Relaxed structures from a DFT study of an O vacancy near the interface of amorphous SiO2 on amorphous InGaZnO4 (model 2)

They can include metastable forms and reference structures, such as a clean host or a free molecule. Learned potentials proposed many of the starting structures, and made any amorphous part.

A periodic cell (Ga20In20O149Si35Zn20, charge +1, net moment 1 μB), relaxed in HSE06:
244
Lattice="11 0 0 0 11 0 0 0 26.7144" pbc="T T T"
O 6.959 1.434 0.139
In 8.367 5.711 0.067
In 10.974 9.036 0.06
O 3.53 9.065 0.12
Zn 9.024 1.169 0.204
O 7.224 3.919 0.539
Zn 10.761 3.514 0.609
O 6.723 6.874 0.736
Zn 5.86 0.101 0.858
O 6.788 9.436 0.898
O 9.738 10.563 0.987
Ga 2.537 10.535 1.077
Zn 2.655 7.581 1.2
O 9.734 7.855 1.338
O 3.938 6.255 1.694
O 4.225 0.063 1.757
O 9.541 2.422 1.776
Zn 2.404 2.558 1.766
O 1.451 9.192 1.792
O 1.035 4.066 2.046
O 9.004 5.336 2.125
O 1.643 0.862 2.167
In 8.481 9.253 2.244
Zn 10.58 0.756 2.416
Zn 10.644 6.597 2.421
In 7.9 3.436 2.572
In 5.716 6.639 2.555
O 1.457 6.867 2.941
O 3.522 3.351 3.087
In 2.768 5.262 3.139
O 6.635 2.046 3.418
Ga 4.557 10.303 3.422
O 7.414 7.626 3.495
O 8.939 10.815 3.539
Ga 1.627 8.622 3.612
O 6.686 5.053 3.706
O 3.522 8.815 3.738
O 6.355 10.238 3.731
In 0.035 3.641 3.81
Ga 8.438 5.967 3.88
Zn 4.844 2.386 4.046
Zn 1.922 0.844 4.258
O 0.168 1.673 4.261
Ga 7.408 0.681 4.398
O 9.081 4.02 4.444
O 4.338 6.293 4.38
O 3.874 0.635 4.503
O 10.039 6.676 4.455
O 0.924 10.031 4.613
Zn 6.876 8.78 5.049
Zn 10.132 0.093 5.128
O 1.565 4.636 5.106
Ga 5.534 5.2 5.256
Ga 3.677 7.755 5.446
O 1.764 7.8 5.537
O 8.653 1.304 5.686
O 4.74 3.613 5.778
O 5.095 8.932 5.969
In 0.273 6.311 6.125
O 8.31 9.518 6.096
O 6.184 0.922 6.23
Ga 2.783 3.63 6.175
O 2.426 1.814 6.319
O 6.585 6.333 6.27
In 9.214 3.16 6.436
In 4.319 0.032 6.504
Ga 1.108 9.473 6.459
O 0.035 10.978 6.922
O 9.519 5.218 7.03
O 3.92 6.669 6.992
O 2.735 9.852 7.248
Zn 7.846 0.349 7.264
Zn 6.044 2.558 7.309
Ga 0.963 1.453 7.446
Ga 7.869 5.854 7.435
O 10.978 3.004 7.503
Zn 5.528 7.666 7.501
O 10.882 8.335 7.458
Ga 9.076 8.861 7.589
O 2.793 4.144 7.93
O 7.972 2.457 8.043
O 1.041 6.102 8.199
Ga 2.953 6.001 8.378
O 8.259 7.408 8.38
O 4.462 0.627 8.575
Zn 0.201 4.435 8.827
O 8.368 10.15 8.761
Zn 3.33 2.527 8.902
O 5.382 3.098 9.006
O 5.439 8.728 9.031
O 1.695 1.41 9.131
O 7.237 5.202 9.066
Ga 0.649 7.848 9.244
In 3.574 9.716 9.176
O 2.564 7.758 9.538
Ga 8.567 2.755 9.777
O 4.202 5.815 9.784
Ga 5.654 4.675 9.918
Ga 8.748 6.167 9.899
O 0.485 9.602 10.044
Zn 9.801 10.584 10.034
O 9.927 1.536 10.079
O 9.501 4.395 10.183
O 10.325 7.11 10.266
In 6.996 8.947 10.338
In 5.26 1.349 10.444
Ga 0.654 1.969 10.516
O 1.031 3.805 10.789
O 3.705 2.663 10.868
O 7.343 2.16 11.064
Ga 3.697 7.089 11.143
O 3.482 10.582 11.051
O 7.859 7.127 11.195
O 6.083 10.64 11.302
O 8.696 9.739 11.515
Ga 2.719 3.915 11.668
O 5.939 4.764 11.733
In 1.559 10.128 11.735
O 5.298 7.885 11.868
Zn 10.562 4.652 11.97
O 0.86 1.108 12.102
O 2.999 5.678 12.224
In 9.643 7.963 12.274
O 2.698 8.272 12.272
In 7.611 0.408 12.433
Zn 6.921 3.395 12.666
O 10.771 6.313 12.837
In 6.673 6.422 12.795
In 4.368 9.646 12.763
Zn 1.448 7.068 13.184
O 0.294 9.068 13.286
O 2.528 3.45 13.428
O 6.184 1.831 13.465
O 10.322 3.447 13.622
O 8.07 4.723 13.557
O 8.153 7.58 13.836
O 2.408 10.508 13.777
O 8.942 0.674 13.866
In 0.935 2.093 13.907
O 5.566 10.488 14.173
In 3.433 5.085 14.277
O 5.252 6.223 14.404
Si 1.115 9.865 14.474
Si 9.162 4.083 14.6
Si 5.601 0.998 14.742
O 0.141 0.071 14.991
O 2.158 6.522 15.07
O 4.156 1.572 15.206
Si 9.502 10.957 15.162
Si 8.153 8.089 15.372
O 8.991 9.454 15.361
O 8.304 3.006 15.452
O 4.014 8.245 15.599
O 1.644 2.463 15.732
Si 5.282 7.243 15.702
O 1.429 8.927 15.739
O 9.854 5.002 15.76
O 6.582 8.155 15.783
O 6.582 1.141 16.032
Si 2.513 7.782 16.047
Si 3.167 2.421 16.14
O 3.864 3.999 16.155
O 9.159 0.757 16.509
Si 7.964 1.835 16.505
O 8.809 7.187 16.514
O 5.076 6.232 16.946
Si 9.398 5.813 17.093
Si 4.652 4.753 17.424
O 2.543 7.528 17.621
O 3.183 1.954 17.669
O 5.931 3.909 17.824
O 8.276 5.019 17.936
O 7.935 2.388 18.017
O 10.562 6.187 18.147
O 0.768 0.792 18.408
Si 7.391 3.811 18.523
O 3.654 4.832 18.659
Si 2.038 1.775 18.79
Si 2.579 7.925 19.189
O 9.886 9.789 19.245
O 1.42 3.188 19.266
O 2.996 9.459 19.446
Si 10.873 0.061 19.559
Si 10.86 6.556 19.704
O 1.138 7.531 19.771
O 2.913 1.08 19.963
O 3.657 7.053 19.994
O 7.331 3.851 20.127
Si 3.799 5.465 20.152
O 9.942 1.143 20.346
O 9.698 7.44 20.422
O 0.125 5.152 20.486
Si 2.573 10.606 20.517
Si 9.304 9.003 20.584
O 0.977 10.518 20.625
Si 1.264 4.005 20.653
O 5.25 5.256 20.75
O 7.714 9.066 20.942
O 2.649 4.764 21.028
Si 6.478 4.443 21.37
Si 9.412 0.596 21.784
O 0.991 2.895 21.793
O 9.833 9.985 21.82
O 7.794 0.547 21.894
O 3.209 10.478 21.966
O 5.853 3.244 22.248
O 7.344 5.455 22.247
Si 7.263 10.021 22.203
O 5.673 9.898 22.293
O 10.056 1.518 22.936
Si 4.419 10.61 22.999
Si 0.467 2.28 23.179
O 4.867 1.105 23.392
O 9.602 4.973 23.419
O 8.809 7.387 23.367
Si 8.247 5.868 23.514
Si 5.293 2.633 23.609
O 7.851 9.72 23.694
O 1.394 1.241 24.028
O 3.944 3.37 24.182
O 0.462 3.484 24.242
O 0.919 6.009 24.281
Si 8.869 8.653 24.371
O 3.925 9.904 24.354
Si 10.764 4.896 24.506
O 6.441 2.822 24.751
O 3.204 7.356 24.784
O 10.3 9.157 24.845
O 7.532 5.628 24.913
Si 2.043 6.389 25.375
Si 4.003 8.652 25.351
O 5.576 8.283 25.456
Si 1.213 1.294 25.649
Si 3.454 3.542 25.706
O 8.163 8.168 25.783
O 2.751 4.98 25.904
O 10.223 4.913 26.06
O 10.795 1.845 26.199
O 2.377 2.389 26.263
O 1.535 10.836 26.256
Si 6.345 2.892 26.366
Si 6.744 8.211 26.531
O 1.297 7.169 26.576
O 4.746 3.191 26.669

A periodic cell (Ga20In20O150Si35Zn20), relaxed in r2SCAN:
245
Lattice="11 0 0 0 11 0 0 0 26.7144" pbc="T T T"
O 1.311 7.003 0.035
In 8.345 5.837 0.098
In 0.019 9.07 0.062
O 7.02 1.448 0.226
O 3.469 9.072 0.177
Zn 8.986 1.104 0.266
Zn 10.639 3.447 0.526
O 7.218 3.979 0.543
O 6.689 7.003 0.743
O 6.858 9.592 0.962
O 9.776 10.53 1.023
Ga 2.55 10.543 1.15
O 9.79 7.743 1.197
Zn 2.729 7.61 1.324
Zn 6.085 0.346 1.511
Zn 2.306 2.589 1.704
O 3.95 6.228 1.74
Zn 0.006 6.285 1.699
O 9.532 2.414 1.834
O 1.431 9.167 1.836
O 4.228 0.024 1.854
O 0.937 4.15 1.869
O 9.14 5.332 2.06
O 1.596 0.875 2.155
In 8.565 9.153 2.253
Zn 10.546 0.693 2.486
In 7.851 3.455 2.593
In 5.734 6.67 2.595
O 3.433 3.331 2.999
O 1.395 6.76 2.986
O 6.536 1.891 3.2
In 2.852 5.264 3.302
O 7.483 7.661 3.415
Ga 4.483 10.216 3.518
O 8.888 10.78 3.534
In 10.959 3.571 3.606
O 6.804 5.095 3.59
Ga 1.52 8.522 3.66
O 3.455 8.706 3.709
O 6.303 10.198 3.74
Ga 8.609 6.046 3.776
Zn 4.746 2.41 4.062
Zn 1.871 0.819 4.295
O 0.13 1.646 4.253
Ga 7.305 0.665 4.446
O 9.156 4.122 4.389
O 4.465 6.252 4.431
O 3.804 0.616 4.519
O 0.846 9.986 4.638
O 9.866 6.962 4.704
O 1.34 4.611 5.047
Zn 10.018 0.047 5.15
Zn 6.933 8.678 5.096
Ga 5.804 5.113 5.293
Ga 3.715 7.711 5.45
O 1.777 7.763 5.549
O 8.622 1.396 5.586
O 4.783 3.586 5.596
O 5.011 9.035 5.929
In 0.198 6.33 6.105
O 6.68 6.769 6.088
O 8.284 9.635 6.141
O 6.175 0.946 6.191
O 2.231 1.655 6.332
In 9.091 3.255 6.413
Ga 1.919 3.476 6.386
O 7.171 4.275 6.393
In 4.292 0.062 6.506
Ga 1.063 9.417 6.468
O 4.018 6.721 7.032
O 10.846 10.863 6.974
Zn 6.008 2.801 7.071
O 9.604 5.228 7.224
Zn 7.829 0.422 7.288
O 0.148 3.063 7.334
Ga 7.797 5.845 7.275
O 2.631 9.916 7.281
Ga 0.806 1.282 7.529
Zn 5.623 7.766 7.452
O 10.884 8.31 7.545
Ga 9.062 8.89 7.607
O 2.894 3.985 7.829
O 1.217 6.05 8.007
O 8.117 2.245 8.097
Ga 3.047 5.807 8.232
O 8.267 7.409 8.339
O 4.41 0.617 8.572
Zn 3.32 2.381 8.81
Zn 10.926 4.676 8.8
O 8.302 10.116 8.84
O 5.483 3.061 8.945
O 7.107 5.356 9.006
O 5.4 8.748 9.013
O 1.635 1.275 9.158
Ga 0.638 7.657 9.235
In 3.535 9.704 9.161
O 2.49 7.837 9.643
Ga 8.555 2.583 9.824
O 4.105 5.734 9.774
Ga 8.658 6.089 9.802
Ga 5.631 4.655 9.859
O 10.496 6.401 9.929
O 9.972 1.422 10.089
Zn 9.676 10.535 10.166
O 9.284 4.237 10.285
In 6.952 8.944 10.329
In 5.336 1.404 10.354
O 0.046 9.126 10.471
Ga 0.663 1.948 10.552
O 3.687 2.651 10.767
O 0.996 3.771 10.808
O 3.334 10.547 11.037
O 7.322 2.055 11.13
Ga 3.649 7.088 11.105
O 8.002 7.159 11.162
O 5.94 10.638 11.308
Ga 2.718 3.905 11.601
O 8.535 9.772 11.646
O 5.952 4.765 11.683
O 5.316 7.87 11.793
In 1.483 10.016 11.759
Zn 10.504 4.712 11.854
O 0.839 1.038 12.123
O 2.963 5.669 12.198
In 9.665 8.075 12.28
O 2.736 8.243 12.366
In 7.427 0.346 12.596
Zn 6.968 3.411 12.609
In 6.721 6.429 12.727
O 10.766 6.383 12.722
In 4.352 9.685 12.722
Zn 1.44 7.052 13.209
O 2.611 3.398 13.38
O 0.308 9.056 13.404
O 6.133 1.965 13.539
O 8.076 4.749 13.536
O 10.353 3.509 13.605
O 8.174 7.584 13.833
O 2.443 10.514 13.818
O 8.941 0.721 13.863
In 0.944 2.118 13.869
O 5.652 10.567 14.115
In 3.465 5.08 14.218
O 5.277 6.239 14.359
Si 1.155 9.892 14.542
Si 9.178 4.118 14.576
Si 5.587 1.066 14.776
O 0.16 0.103 15.024
O 2.169 6.509 15.08
Si 9.514 10.997 15.154
O 4.11 1.518 15.259
O 8.982 9.494 15.343
O 8.328 3.042 15.448
Si 8.162 8.117 15.359
O 4.029 8.246 15.595
O 1.62 2.535 15.714
O 9.847 5.057 15.745
Si 5.301 7.244 15.667
O 6.587 8.181 15.763
O 1.464 8.952 15.814
O 6.575 1.196 16.065
Si 3.137 2.448 16.136
O 3.887 4.001 16.135
Si 2.533 7.773 16.057
O 9.162 0.78 16.515
Si 7.982 1.877 16.506
O 8.82 7.245 16.531
O 5.115 6.227 16.917
Si 9.389 5.851 17.087
Si 4.66 4.761 17.412
O 2.583 7.492 17.633
O 3.142 1.998 17.672
O 5.923 3.906 17.86
O 8.25 5.067 17.928
O 7.972 2.43 18.021
O 10.556 6.195 18.156
O 0.74 0.797 18.399
Si 7.399 3.841 18.533
O 3.646 4.854 18.64
Si 2.002 1.791 18.789
Si 2.591 7.92 19.194
O 1.373 3.196 19.276
O 9.857 9.792 19.255
O 3.001 9.461 19.438
Si 10.853 0.063 19.559
Si 10.857 6.568 19.714
O 1.139 7.543 19.77
O 2.887 1.093 19.956
O 3.658 7.049 20.024
O 7.359 3.867 20.143
Si 3.8 5.454 20.149
O 9.934 1.157 20.349
O 9.694 7.447 20.442
O 0.118 5.169 20.51
Si 2.566 10.611 20.508
Si 9.288 9.008 20.607
O 0.968 10.509 20.612
Si 1.245 4.009 20.67
O 5.249 5.22 20.748
O 2.648 4.747 21.024
O 7.698 9.061 20.977
Si 6.492 4.44 21.392
Si 9.38 0.614 21.783
O 0.973 2.9 21.816
O 9.825 10.007 21.828
O 7.756 0.557 21.862
O 3.217 10.491 21.95
Si 7.242 10.032 22.23
O 5.889 3.236 22.283
O 7.349 5.474 22.256
O 5.657 9.847 22.357
O 10.01 1.543 22.94
Si 4.394 10.588 23.03
Si 0.433 2.283 23.2
O 4.892 1.075 23.403
O 9.643 5.067 23.405
O 8.766 7.455 23.367
Si 8.253 5.917 23.522
Si 5.332 2.601 23.642
O 7.881 9.807 23.713
O 1.354 1.22 24.031
O 3.971 3.326 24.208
O 0.425 3.487 24.265
O 0.976 6.005 24.359
Si 8.865 8.707 24.394
O 3.806 9.883 24.35
Si 10.774 4.928 24.522
O 6.48 2.786 24.785
O 10.33 9.156 24.837
O 7.548 5.658 24.921
O 3.22 7.331 24.93
Si 3.979 8.692 25.417
Si 2.09 6.315 25.494
O 5.574 8.45 25.501
Si 1.185 1.24 25.659
Si 3.483 3.462 25.741
O 8.136 8.262 25.796
O 2.795 4.902 25.959
O 10.203 4.946 26.064
O 10.745 1.778 26.183
O 2.361 2.331 26.257
O 1.523 10.79 26.281
Si 6.385 2.876 26.409
Si 6.736 8.388 26.594
O 4.768 3.106 26.699

A periodic cell (Ga40In40O299Si70Zn40, charge +2), relaxed in HSE06:
489
Lattice="11 11 0 -11 11 0 0 0 26.7144" pbc="T T T"
In 0.021 9.028 0.048
O -6.232 14.16 -0.002
In -2.753 16.649 0.015
In -2.568 5.796 0.076
O 3.577 9.03 0.144
O -7.469 9.154 0.123
O 1.285 17.943 0.091
In -0.057 20.22 0.137
Zn 9.038 12.303 0.228
O -4.019 12.394 0.202
O 7.011 12.479 0.163
Zn -1.987 12.123 0.261
O -3.74 3.966 0.515
Zn -0.137 3.588 0.571
Zn -0.299 14.448 0.579
O -3.754 14.876 0.581
O -4.292 6.876 0.734
O 6.71 6.905 0.757
O -4.21 9.441 0.91
O 6.841 9.494 0.857
Zn 5.894 11.159 0.907
O -1.234 10.53 1.006
O 9.705 10.69 1.005
Ga 2.571 10.503 1.103
Ga -8.443 10.577 1.148
Zn -5.093 11.126 1.075
Zn 2.686 7.544 1.218
Zn 2.759 18.692 1.211
O -1.255 7.822 1.262
O -1.132 19.015 1.491
O 3.936 6.198 1.735
Zn 2.356 13.563 1.7
O 3.926 17.329 1.742
Zn -0.012 17.421 1.663
O -1.387 2.552 1.837
O 1.489 9.152 1.815
O 4.247 11.067 1.764
O -1.454 13.419 1.832
O 1.503 20.167 1.813
Zn 2.49 2.534 1.922
O -6.773 11.057 1.874
O 1.139 4.044 2.02
O 0.974 15.118 1.958
O -1.821 16.432 2.039
O -1.908 5.367 2.099
O 1.637 11.853 2.144
In -2.5 9.214 2.238
O -9.343 11.861 2.228
In 8.47 9.36 2.276
Zn -0.306 6.666 2.421
Zn -0.431 0.789 2.473
Zn -0.419 11.69 2.463
In -3.133 3.503 2.556
In -5.269 6.673 2.586
In 5.663 6.761 2.586
In -3.082 14.446 2.674
O 1.492 6.823 2.998
O 3.469 14.393 2.961
O 1.279 17.773 3.105
In 2.808 5.235 3.244
In 2.8 16.31 3.201
O -7.424 14.344 3.252
O -3.535 7.655 3.428
O 7.419 7.779 3.423
Ga 4.601 10.286 3.448
O -4.344 12.967 3.37
O 6.604 13.104 3.377
Ga -6.464 10.282 3.549
O -2.053 10.773 3.541
O 8.931 10.922 3.537
O -4.138 16.183 3.536
In -0.091 3.578 3.614
O -4.263 5.104 3.625
Ga 1.777 8.573 3.646
O 3.665 8.717 3.597
Ga -2.463 17.23 3.604
Ga 1.577 19.557 3.636
O 6.409 10.31 3.703
In 0.047 14.546 3.709
Ga -2.519 6.009 3.836
O -7.517 8.775 3.757
O -4.653 10.184 3.779
Zn 4.783 13.434 3.972
Zn 1.933 11.789 4.244
Zn -6.075 13.407 4.239
O 0.132 1.663 4.252
O 0.185 12.612 4.273
O -1.899 4.126 4.401
O 4.447 6.244 4.443
O -0.979 6.828 4.435
Ga -3.604 11.634 4.436
Zn -9.106 11.837 4.392
Ga 7.369 11.787 4.438
O -1.815 15.011 4.446
O 4.432 17.258 4.411
O 3.876 11.641 4.468
O 0.998 9.966 4.616
O -7.124 11.641 4.617
O 0.884 20.968 4.664
O -1.395 17.789 5.042
O 1.258 4.622 5.058
Zn -4.061 8.678 5.119
Zn 6.873 8.878 5.134
O 1.528 15.576 5.093
Zn -0.903 10.969 5.165
Zn 10.054 11.078 5.157
Ga -5.191 16.223 5.191
Ga 5.74 16.148 5.321
Ga -7.263 7.699 5.453
Ga 3.862 7.721 5.593
O 1.939 7.773 5.56
O 4.572 14.659 5.565
O 1.811 18.732 5.571
O -2.319 12.293 5.672
O 8.662 12.414 5.669
O -5.443 14.556 5.73
O 5.077 9.084 5.872
O -5.952 8.977 5.966
In 0.248 6.379 6.053
O -4.332 6.744 6.103
O -2.579 9.524 6.073
O 8.378 9.643 6.09
Ga 2.8 14.572 6.144
In 0.461 17.194 6.137
O -4.19 17.463 6.089
O 6.2 12.001 6.218
O -4.762 11.835 6.276
O -8.9 12.676 6.308
O 2.442 12.757 6.332
In -1.938 3.299 6.412
Ga 1.741 3.485 6.426
O -3.952 4.251 6.404
In -1.715 14.118 6.424
Ga 1.188 9.435 6.462
In 4.346 11.078 6.495
Ga 1.111 20.406 6.476
In -6.619 10.959 6.566
Ga -2.45 17.395 6.558
O 0.056 10.905 6.918
O 3.983 17.663 7.036
O -0.161 21.822 7.007
O -1.436 5.284 7.115
O 4.192 6.647 7.098
O -1.279 16.12 7.126
Ga -3.244 5.824 7.306
O -8.325 9.891 7.294
O 2.763 9.885 7.274
Zn -3.114 11.346 7.284
Zn 7.851 11.439 7.301
Zn -4.849 13.631 7.303
Zn 6.182 13.72 7.272
O 0.074 3.075 7.388
Ga 0.983 12.378 7.45
Zn -5.421 7.718 7.505
O -0.06 8.294 7.464
O 0.014 13.927 7.531
O -0.051 19.284 7.489
Ga 0.754 1.273 7.567
Ga -1.897 8.833 7.598
Ga -1.783 20.057 7.597
O 2.987 3.949 7.664
O 1.247 5.99 7.92
Zn 5.941 7.053 7.925
O 2.873 15.076 7.897
O -2.969 13.438 8.03
O 8.096 13.313 8.127
O -2.602 18.436 8.072
Ga 3.063 5.75 8.191
O 1.122 17.034 8.209
O -2.756 7.408 8.348
Ga 3.007 16.913 8.37
O -6.603 11.629 8.589
O 4.498 11.587 8.591
Zn -0.102 4.741 8.799
O -2.632 10.128 8.764
O 8.362 10.163 8.821
Zn -7.681 13.406 8.792
Zn 0.052 15.453 8.794
O 5.541 8.637 8.948
Zn 3.336 13.437 8.862
O -3.879 5.339 9.028
O -5.589 8.787 9.02
O 5.443 14.059 9.018
O -4.136 16.585 8.957
In 3.705 9.622 9.128
O 1.691 12.306 9.144
O -9.373 12.353 9.15
O -5.506 14.047 9.066
Ga 0.668 7.728 9.22
In -7.482 9.701 9.204
Ga 0.637 18.761 9.263
O 2.519 7.824 9.589
Ga -2.441 17.172 9.613
O 2.546 18.755 9.586
O 3.991 5.649 9.811
Ga -2.34 6.129 9.827
O -0.499 6.46 9.829
Ga -2.461 13.681 9.788
O 4.173 16.769 9.817
Ga -2.45 2.624 9.866
Ga -5.407 15.672 9.922
Ga 5.649 15.653 9.909
O -1.024 1.483 10.085
Zn -1.297 10.569 10.118
O -1.08 12.491 10.076
O -1.681 15.392 10.094
O -0.764 17.96 10.126
Zn 9.759 10.572 10.162
O 0.371 20.47 10.166
O -1.713 4.288 10.287
In 6.975 9.002 10.331
O 0.129 9.23 10.341
In -4.067 8.943 10.367
In -5.759 12.387 10.447
In 5.284 12.37 10.424
Ga 0.65 12.934 10.497
Ga 0.666 1.998 10.559
O 0.978 3.813 10.82
O -7.386 13.649 10.77
O 3.675 13.654 10.824
O 0.96 14.776 10.768
O 3.409 10.486 10.999
Ga 3.566 7.074 11.115
O -7.587 10.565 11.065
O -3.659 13.123 11.108
O 7.312 13.053 11.134
O -3.173 18.145 11.063
Ga 3.681 18.072 11.149
O -3.012 7.171 11.189
O 5.992 10.618 11.318
O -5.006 10.66 11.309
Ga 2.693 3.933 11.616
O 8.628 9.726 11.583
O -2.439 9.777 11.585
Ga 2.672 14.899 11.627
In 1.514 10.039 11.702
O -5.117 15.744 11.74
O 5.987 15.759 11.716
O -5.665 7.876 11.823
O 5.205 7.852 11.813
In -9.478 10.095 11.769
Zn -0.518 4.702 11.899
Zn -0.547 15.663 11.873
O 0.85 1.089 12.126
O 0.842 12.042 12.073
In -1.384 18.9 12.139
O 2.912 5.683 12.239
O 2.972 16.652 12.21
O 2.646 8.254 12.334
O 2.736 19.244 12.32
In -1.397 8.108 12.368
In -3.517 11.397 12.533
In 7.469 11.32 12.57
O -0.278 6.422 12.666
In 4.318 9.636 12.742
Zn -4.069 14.41 12.658
Zn 6.948 14.381 12.663
O -0.232 17.308 12.745
In -4.367 17.443 12.693
In -4.285 6.412 12.767
In -6.651 9.649 12.761
Zn 1.398 7.045 13.222
Zn 1.417 18.072 13.202
O 0.297 20.018 13.305
O 2.591 3.409 13.389
O 0.269 9.087 13.356
O 2.544 14.41 13.392
O -4.872 12.893 13.502
O 6.126 12.889 13.513
O -2.901 15.724 13.511
O -0.661 3.509 13.618
O -2.943 4.725 13.585
O -0.671 14.437 13.573
O -2.873 18.554 13.749
O -8.592 10.475 13.8
O 2.409 10.522 13.77
In 0.935 2.131 13.879
O -2.867 7.587 13.868
O -2.067 11.638 13.866
O 8.921 11.702 13.861
In 0.935 13.075 13.862
O -5.393 10.521 14.133
O 5.608 10.514 14.11
In 3.434 5.071 14.247
In 3.429 16.063 14.242
O -5.751 6.225 14.367
O 5.252 6.196 14.364
Si 1.132 9.888 14.5
Si 1.104 20.839 14.488
Si -1.832 4.091 14.609
Si -1.827 15.065 14.559
Si -5.426 12.02 14.762
Si 5.575 12.01 14.762
O -10.875 11.049 14.982
O 0.145 11.082 15.022
O 2.147 6.505 15.078
Si 9.488 10.946 15.136
O 2.15 17.494 15.062
Si -1.497 10.951 15.173
O -6.889 12.52 15.234
O 4.114 12.502 15.244
O 8.951 9.446 15.277
Si -2.845 19.059 15.288
Si -2.871 8.095 15.408
O -2.012 9.447 15.388
O -2.7 13.988 15.401
O -2.655 2.992 15.467
O -6.999 8.228 15.582
O 4.028 8.219 15.575
O 1.614 2.49 15.715
Si -5.731 7.225 15.678
Si 5.29 7.205 15.664
O 6.595 8.111 15.738
O 1.623 13.468 15.7
O -1.138 15.96 15.745
O -1.154 5.033 15.76
O -4.445 8.16 15.796
O 1.466 8.941 15.755
O 1.415 19.903 15.758
Si 2.527 7.771 16.043
O 6.57 12.147 16.04
O -4.437 12.161 16.044
Si 2.504 18.757 16.038
O 3.854 3.979 16.142
Si -7.868 13.418 16.134
Si 3.134 13.409 16.134
O 3.861 14.974 16.135
O -2.142 18.178 16.422
O 9.137 11.71 16.506
O -1.858 11.754 16.514
Si -3.037 12.846 16.486
Si 7.97 12.818 16.506
O -2.224 7.192 16.553
O -5.929 6.203 16.914
O 5.079 6.203 16.914
Si -1.616 5.815 17.107
Si -1.609 16.804 17.052
Si 4.639 4.735 17.41
Si 4.65 15.728 17.405
O 2.569 7.516 17.619
O 2.555 18.494 17.611
O -7.866 12.952 17.661
O 3.152 12.963 17.669
O -5.09 14.885 17.828
O 5.931 14.887 17.811
O -2.729 5.002 17.939
O -2.774 16.056 17.886
O -3.041 13.421 17.99
O 7.941 13.369 18.019
O -0.467 17.165 18.14
O -0.45 6.183 18.161
O 0.726 0.784 18.412
O 0.772 11.77 18.423
Si -3.612 3.791 18.518
Si -3.616 14.828 18.499
O 3.644 4.825 18.647
O 3.665 15.815 18.654
Si -9.002 12.766 18.785
Si 2.033 12.76 18.805
Si 2.593 7.906 19.189
Si 2.578 18.905 19.175
O 1.385 3.178 19.267
O -1.101 9.775 19.266
O 1.408 14.164 19.294
O -1.142 20.772 19.267
O -8.011 9.442 19.43
O 3.007 9.44 19.453
Si -0.113 11.044 19.582
Si 10.849 11.043 19.569
Si -0.137 6.546 19.716
Si -0.147 17.538 19.691
O 1.131 18.514 19.745
O 1.149 7.511 19.766
O -8.114 12.069 19.946
O 3.666 7.029 20
O 2.926 12.064 19.964
O 3.652 18.038 19.991
O -3.674 3.838 20.123
Si 3.794 5.439 20.147
O -3.661 14.854 20.106
Si 3.806 16.45 20.146
O -1.074 1.119 20.376
O -1.288 7.433 20.447
O -1.04 12.134 20.363
O -1.297 18.418 20.432
O 0.118 5.142 20.501
Si -8.438 10.591 20.497
Si 2.592 10.589 20.524
O 0.127 16.143 20.487
Si -1.688 8.993 20.605
O -10.032 10.491 20.614
O 0.996 10.505 20.647
Si -1.694 19.977 20.611
Si 1.25 3.988 20.659
Si 1.263 14.998 20.669
O -5.766 16.201 20.761
O 5.253 16.25 20.759
O 2.641 4.739 21.022
O 7.724 9.024 21.002
O -3.279 9.059 20.951
O 2.655 15.752 21.026
Si -4.503 15.433 21.363
Si 6.484 15.432 21.372
O 0.989 2.869 21.797
O -1.164 9.982 21.839
O 9.847 9.958 21.847
Si -1.588 11.592 21.795
Si 9.417 11.567 21.818
O 0.99 13.909 21.833
O -7.788 10.48 21.941
O -3.207 11.545 21.886
O 3.253 10.461 21.963
O 7.8 11.505 21.955
Si -3.738 10.02 22.203
O 5.861 14.225 22.242
O -3.624 16.484 22.187
O -3.643 5.43 22.258
O -5.328 9.887 22.284
Si 7.287 9.974 22.269
O -5.068 14.243 22.297
O 5.7 9.83 22.373
O -0.936 1.497 22.962
Si -6.584 10.603 22.98
Si 4.44 10.581 23.024
O -0.955 12.519 22.951
Si 0.473 2.268 23.192
Si 0.457 13.273 23.204
O -1.346 5.02 23.389
O -2.213 7.406 23.358
O -6.123 12.093 23.385
O 4.917 12.072 23.398
O -1.405 15.941 23.428
O -2.134 18.357 23.399
Si -2.728 5.871 23.51
Si -2.752 16.854 23.485
Si -5.663 13.61 23.636
Si 5.325 13.605 23.607
O -3.157 9.739 23.7
O 7.898 9.679 23.757
O 1.382 12.219 24.039
O -9.607 12.231 24.058
O 0.474 3.488 24.235
O 3.963 14.319 24.181
O -7.003 14.357 24.213
O 0.994 6.005 24.259
O -7.109 9.868 24.312
O 0.448 14.466 24.286
Si -2.147 8.662 24.375
O 3.909 9.899 24.378
O 0.893 16.998 24.394
Si -2.078 19.609 24.418
Si -0.191 4.921 24.481
Si -0.263 15.874 24.534
O 6.473 13.823 24.744
O 3.278 7.329 24.802
O -4.53 13.755 24.802
O -3.531 16.596 24.849
O -3.408 5.616 24.923
O -0.713 9.151 24.852
O 3.109 18.367 24.938
O -0.65 20.118 24.901
Si 2.1 6.374 25.376
O 5.634 8.32 25.443
Si 4.046 8.644 25.369
Si -7.022 8.673 25.367
O -5.462 8.273 25.474
Si 2.026 17.304 25.502
Si 1.224 1.315 25.679
Si 3.486 3.519 25.733
Si 1.217 12.24 25.66
Si 3.486 14.476 25.707
O -2.871 8.175 25.775
O -2.78 19.087 25.826
O 2.785 4.96 25.917
O 2.786 15.908 25.924
O -0.728 4.959 26.034
O -0.844 15.896 26.079
O -0.188 1.897 26.215
O -0.203 12.786 26.216
O 1.552 10.783 26.264
O -9.499 10.856 26.326
O 2.397 13.331 26.258
O -8.591 13.368 26.272
Si -4.639 13.838 26.416
Si 6.387 13.922 26.358
Si -4.281 8.221 26.542
Si 6.781 8.238 26.541
O 1.342 7.161 26.566
O 4.782 14.159 26.666
